Relaxed crystal structures

Sb2Te3 (R-3m), relaxed in r2SCAN+D3:
{"group": "R-3m", "cell": {"a": 4.28, "c": 30.974}, "sites": [["Sb", "6c", 0, 0, 0.3971], ["Te", "3a", 0, 0, 0], ["Te", "6c", 0, 0, 0.2149]]}

CsSb (P212121), relaxed in r2SCAN+D3:
{"group": "P2_12_12_1", "cell": {"a": 7.623, "b": 7.375, "c": 13.291}, "sites": [["Cs", "4a", 0.4212, 0.9251, 0.0291], ["Cs", "4a", 0.1437, 0.657, 0.3343], ["Sb", "4a", 0.3145, 0.1589, 0.2785], ["Sb", "4a", 0.4252, 0.4271, 0.1348]]}

NaSbTe2 (R-3m), relaxed in r2SCAN+D3:
{"group": "R-3m", "cell": {"a": 4.369, "c": 22.366}, "sites": [["Na", "3a", 0, 0, 0], ["Sb", "3b", 0, 0, 0.5], ["Te", "6c", 0, 0, 0.2455]]}

Na2LuSbTe4 (P2/m), relaxed in r2SCAN+D3:
{"group": "P2/m", "cell": {"a": 7.577, "b": 4.347, "c": 7.806, "beta": 108.64}, "sites": [["Sb", "1a", 0, 0, 0], ["Lu", "1e", 0.5, 0.5, 0], ["Na", "1f", 0, 0.5, 0.5], ["Na", "1g", 0.5, 0, 0.5], ["Te", "2m", 0.7411, 0, 0.2308], ["Te", "2n", 0.2482, 0.5, 0.2332]]}

KSb (P21/c), relaxed in r2SCAN+D3:
{"group": "P2_1/c", "cell": {"a": 7.135, "b": 6.921, "c": 13.325, "beta": 115.06}, "sites": [["K", "4e", 0.2208, 0.4007, 0.3315], ["K", "4e", 0.2395, 0.6673, 0.0323], ["Sb", "4e", 0.3204, 0.9004, 0.2871], ["Sb", "4e", 0.3171, 0.1677, 0.1216]]}

Cs2ScSbTe4 (P2/m), relaxed in r2SCAN+D3:
{"group": "P2/m", "cell": {"a": 7.705, "b": 4.398, "c": 9.147, "beta": 105.82}, "sites": [["Sb", "1a", 0, 0, 0], ["Sc", "1e", 0.5, 0.5, 0], ["Cs", "1f", 0, 0.5, 0.5], ["Cs", "1g", 0.5, 0, 0.5], ["Te", "2m", 0.7184, 0, 0.1822], ["Te", "2n", 0.2399, 0.5, 0.186]]}

Cs5Sc3Sb2Te10 (C2/m), relaxed in r2SCAN+D3:
{"group": "C2/m", "cell": {"a": 38.114, "b": 4.383, "c": 13.45, "beta": 138.98}, "sites": [["Sc", "2a", 0, 0, 0], ["Sc", "4i", 0.5987, 0, 0.0034], ["Sb", "4i", 0.1996, 0, 0.0032], ["Cs", "2c", 0, 0, 0.5], ["Cs", "4i", 0.1997, 0, 0.5003], ["Cs", "4i", 0.4038, 0, 0.5067], ["Te", "4i", 0.9814, 0, 0.1781], ["Te", "4i", 0.5807, 0, 0.1824], ["Te", "4i", 0.1794, 0, 0.1847], ["Te", "4i", 0.7858, 0, 0.1933], ["Te", "4i", 0.3863, 0, 0.1835]]}

SbAs3Te6 (Pm), relaxed in r2SCAN+D3:
{"group": "Pm", "cell": {"a": 14.174, "b": 4.085, "c": 12.523, "beta": 124.78}, "sites": [["Sb", "1a", 0.262, 0, 0.195], ["Sb", "1b", 0.5151, 0.5, 0.1879], ["As", "1a", 0.7736, 0, 0.1961], ["As", "1b", -0.0013, 0.5, 0.1705], ["As", "1a", 0.7441, 0, 0.8248], ["As", "1b", 0.9887, 0.5, 0.8114], ["As", "1a", 0.2557, 0, 0.8299], ["As", "1b", 0.4863, 0.5, 0.8076], ["Te", "1a", -0.0024, 0, 0.0013], ["Te", "1b", 0.2503, 0.5, 0.9944], ["Te", "1a", 0.4993, 0, 0.989], ["Te", "1b", 0.7529, 0.5, 0.0046], ["Te", "1a", 0.5203, 0, 0.3629], ["Te", "1b", 0.774, 0.5, 0.3507], ["Te", "1a", 1.0039, 0, 0.3346], ["Te", "1b", 0.2495, 0.5, 0.3542], ["Te", "1a", 0.5002, 0, 0.6621], ["Te", "1b", 0.7501, 0.5, 0.6707], ["Te", "1a", -0.0026, 0, 0.6663], ["Te", "1b", 0.2517, 0.5, 0.667]]}

ScAl2SbTe6 (Pm), relaxed in r2SCAN+D3:
{"group": "Pm", "cell": {"a": 14.598, "b": 4.202, "c": 11.512, "beta": 115.09}, "sites": [["Sb", "1a", 0.226, 0, 0.189], ["Sb", "1b", 0.4809, 0.5, 0.193], ["Sc", "1a", 0.7276, 0, 0.1783], ["Sc", "1b", 0.9687, 0.5, 0.1788], ["Al", "1a", 0.923, 0, 0.7703], ["Al", "1b", 0.1703, 0.5, 0.7636], ["Al", "1a", 0.4203, 0, 0.7691], ["Al", "1b", 0.6702, 0.5, 0.7674], ["Te", "1a", -0.0044, 0, 0.0148], ["Te", "1b", 0.2502, 0.5, 1.0046], ["Te", "1a", 0.5105, 0, 1.0123], ["Te", "1b", 0.7516, 0.5, 0.0125], ["Te", "1a", 0.448, 0, 0.3532], ["Te", "1b", 0.7004, 0.5, 0.3338], ["Te", "1a", 0.9414, 0, 0.3304], ["Te", "1b", 0.1858, 0.5, 0.3408], ["Te", "1a", 0.2173, 0, 0.6529], ["Te", "1b", 0.4676, 0.5, 0.6586], ["Te", "1a", 0.7186, 0, 0.6596], ["Te", "1b", 0.9659, 0.5, 0.6568]]}

Al2SbAsTe6 (Pm), relaxed in r2SCAN+D3:
{"group": "Pm", "cell": {"a": 14.492, "b": 4.18, "c": 11.594, "beta": 114.56}, "sites": [["Sb", "1a", 0.226, 0, 0.189], ["Sb", "1b", 0.4828, 0.5, 0.1866], ["As", "1a", 0.7336, 0, 0.1828], ["As", "1b", 0.9723, 0.5, 0.1782], ["Al", "1a", 0.9241, 0, 0.7722], ["Al", "1b", 0.1741, 0.5, 0.7688], ["Al", "1a", 0.4235, 0, 0.7689], ["Al", "1b", 0.674, 0.5, 0.7723], ["Te", "1a", -0.0018, 0, 0.0135], ["Te", "1b", 0.2533, 0.5, 1.008], ["Te", "1a", 0.5112, 0, 1.0084], ["Te", "1b", 0.7549, 0.5, 0.0149], ["Te", "1a", 0.4517, 0, 0.3512], ["Te", "1b", 0.7088, 0.5, 0.3338], ["Te", "1a", 0.9414, 0, 0.324], ["Te", "1b", 0.183, 0.5, 0.3422], ["Te", "1a", 0.2196, 0, 0.6571], ["Te", "1b", 0.4701, 0.5, 0.6576], ["Te", "1a", 0.7206, 0, 0.6603], ["Te", "1b", 0.9704, 0.5, 0.6605]]}

ScAl2SbTe6 (Pm), relaxed in r2SCAN+D3:
{"group": "Pm", "cell": {"a": 14.578, "b": 4.19, "c": 12.816, "beta": 124.82}, "sites": [["Sb", "1a", 0.257, 0, 0.189], ["Sb", "1b", 0.5103, 0.5, 0.1904], ["Sc", "1a", 0.7555, 0, 0.1772], ["Sc", "1b", 0.9986, 0.5, 0.1791], ["Al", "1a", 0.8864, 0, 0.7734], ["Al", "1b", 0.1284, 0.5, 0.7642], ["Al", "1a", 0.3813, 0, 0.7695], ["Al", "1b", 0.6334, 0.5, 0.7703], ["Te", "1a", 0.9975, 0, 0.0157], ["Te", "1b", 0.2478, 0.5, 0.0033], ["Te", "1a", 0.5114, 0, 0.0106], ["Te", "1b", 0.754, 0.5, 0.0135], ["Te", "1a", 0.5062, 0, 0.3519], ["Te", "1b", 0.7525, 0.5, 0.3309], ["Te", "1a", 0.9945, 0, 0.3285], ["Te", "1b", 0.243, 0.5, 0.3413], ["Te", "1a", 0.9888, 0, 0.654], ["Te", "1b", 0.2428, 0.5, 0.657], ["Te", "1a", 0.4952, 0, 0.6612], ["Te", "1b", 0.7472, 0.5, 0.664]]}

LuAl2SbTe6 (Pm), relaxed in r2SCAN+D3:
{"group": "Pm", "cell": {"a": 14.714, "b": 4.238, "c": 11.573, "beta": 115.06}, "sites": [["Sb", "1a", 0.227, 0, 0.189], ["Sb", "1b", 0.4771, 0.5, 0.1912], ["Lu", "1a", 0.7247, 0, 0.1819], ["Lu", "1b", 0.9711, 0.5, 0.1813], ["Al", "1a", 0.9196, 0, 0.7671], ["Al", "1b", 0.1679, 0.5, 0.7637], ["Al", "1a", 0.417, 0, 0.7673], ["Al", "1b", 0.6672, 0.5, 0.7659], ["Te", "1a", 0.9961, 0, 0.01], ["Te", "1b", 0.2481, 0.5, 0.0039], ["Te", "1a", 0.5041, 0, 0.0093], ["Te", "1b", 0.7491, 0.5, 0.0095], ["Te", "1a", 0.4455, 0, 0.3505], ["Te", "1b", 0.6941, 0.5, 0.3413], ["Te", "1a", 0.9425, 0, 0.3387], ["Te", "1b", 0.1929, 0.5, 0.3443], ["Te", "1a", 0.2152, 0, 0.6541], ["Te", "1b", 0.4658, 0.5, 0.6594], ["Te", "1a", 0.7159, 0, 0.6603], ["Te", "1b", 0.9639, 0.5, 0.6568]]}
